Relaxed crystal structures

Mg4Rh7As6 (Im-3m), relaxed in PBE:
{"group": "Im-3m", "cell": {"a": 8.147}, "sites": [["Mg", "8c", 0.25, 0.25, 0.25], ["Rh", "2a", 0, 0, 0], ["Rh", "12d", 0.25, 0, 0.5], ["As", "12e", 0.3142, 0, 0]]}

Lu4Rh7Ge6 (Im-3m), relaxed in PBE:
{"group": "Im-3m", "cell": {"a": 8.319}, "sites": [["Lu", "8c", 0.25, 0.25, 0.25], ["Rh", "2a", 0, 0, 0], ["Rh", "12d", 0.25, 0, 0.5], ["Ge", "12e", 0.3181, 0, 0]]}

Lu4Ir7Ge6 (Im-3m), relaxed in PBE:
{"group": "Im-3m", "cell": {"a": 8.331}, "sites": [["Lu", "8c", 0.25, 0.25, 0.25], ["Ir", "2a", 0, 0, 0], ["Ir", "12d", 0.25, 0, 0.5], ["Ge", "12e", 0.3157, 0, 0]]}

Sc4Os7Ge6 (Im-3m), relaxed in PBE:
{"group": "Im-3m", "cell": {"a": 8.178}, "sites": [["Sc", "8c", 0.25, 0.25, 0.25], ["Os", "2a", 0, 0, 0], ["Os", "12d", 0.25, 0, 0.5], ["Ge", "12e", 0.3056, 0, 0]]}

Zr4Ir7Ge6 (Im-3m), relaxed in PBE:
{"group": "Im-3m", "cell": {"a": 8.233}, "sites": [["Zr", "8c", 0.25, 0.25, 0.25], ["Ir", "2a", 0, 0, 0], ["Ir", "12d", 0.25, 0, 0.5], ["Ge", "12e", 0.3137, 0, 0]]}

Hf4Os7Sb6 (Im-3m), relaxed in PBE:
{"group": "Im-3m", "cell": {"a": 8.572}, "sites": [["Hf", "8c", 0.25, 0.25, 0.25], ["Os", "2a", 0, 0, 0], ["Os", "12d", 0.25, 0, 0.5], ["Sb", "12e", 0.3108, 0, 0]]}

Zr4Ir7Sn6 (Im-3m), relaxed in PBE:
{"group": "Im-3m", "cell": {"a": 8.611}, "sites": [["Zr", "8c", 0.25, 0.25, 0.25], ["Ir", "2a", 0, 0, 0], ["Ir", "12d", 0.25, 0, 0.5], ["Sn", "12e", 0.3106, 0, 0]]}

Zr5Ir6Ge6 (Im-3m), relaxed in PBE:
{"group": "Im-3m", "cell": {"a": 8.354}, "sites": [["Zr", "8c", 0.25, 0.25, 0.25], ["Zr", "2a", 0, 0, 0], ["Ir", "12d", 0.25, 0, 0.5], ["Ge", "12e", 0.3224, 0, 0]]}

Zr4Ir6Ge7 (Im-3m), relaxed in PBE:
{"group": "Im-3m", "cell": {"a": 8.36}, "sites": [["Zr", "8c", 0.25, 0.25, 0.25], ["Ge", "2a", 0, 0, 0], ["Ir", "12d", 0.25, 0, 0.5], ["Ge", "12e", 0.3235, 0, 0]]}

Lu4Os7Ge6 (Im-3m), relaxed in PBE:
{"group": "Im-3m", "cell": {"a": 8.303}, "sites": [["Lu", "8c", 0.25, 0.25, 0.25], ["Os", "2a", 0, 0, 0], ["Os", "12d", 0.25, 0, 0.5], ["Ge", "12e", 0.3087, 0, 0]]}

Y4Ir7Si6 (Im-3m), relaxed in PBE:
{"group": "Im-3m", "cell": {"a": 8.288}, "sites": [["Y", "8c", 0.25, 0.25, 0.25], ["Ir", "2a", 0, 0, 0], ["Ir", "12d", 0.25, 0, 0.5], ["Si", "12e", 0.3262, 0, 0]]}

Gd4Ir7Si6 (Im-3m), relaxed in PBE:
{"group": "Im-3m", "cell": {"a": 8.331}, "sites": [["Gd", "8c", 0.25, 0.25, 0.25], ["Ir", "2a", 0, 0, 0], ["Ir", "12d", 0.25, 0, 0.5], ["Si", "12e", 0.3277, 0, 0]]}
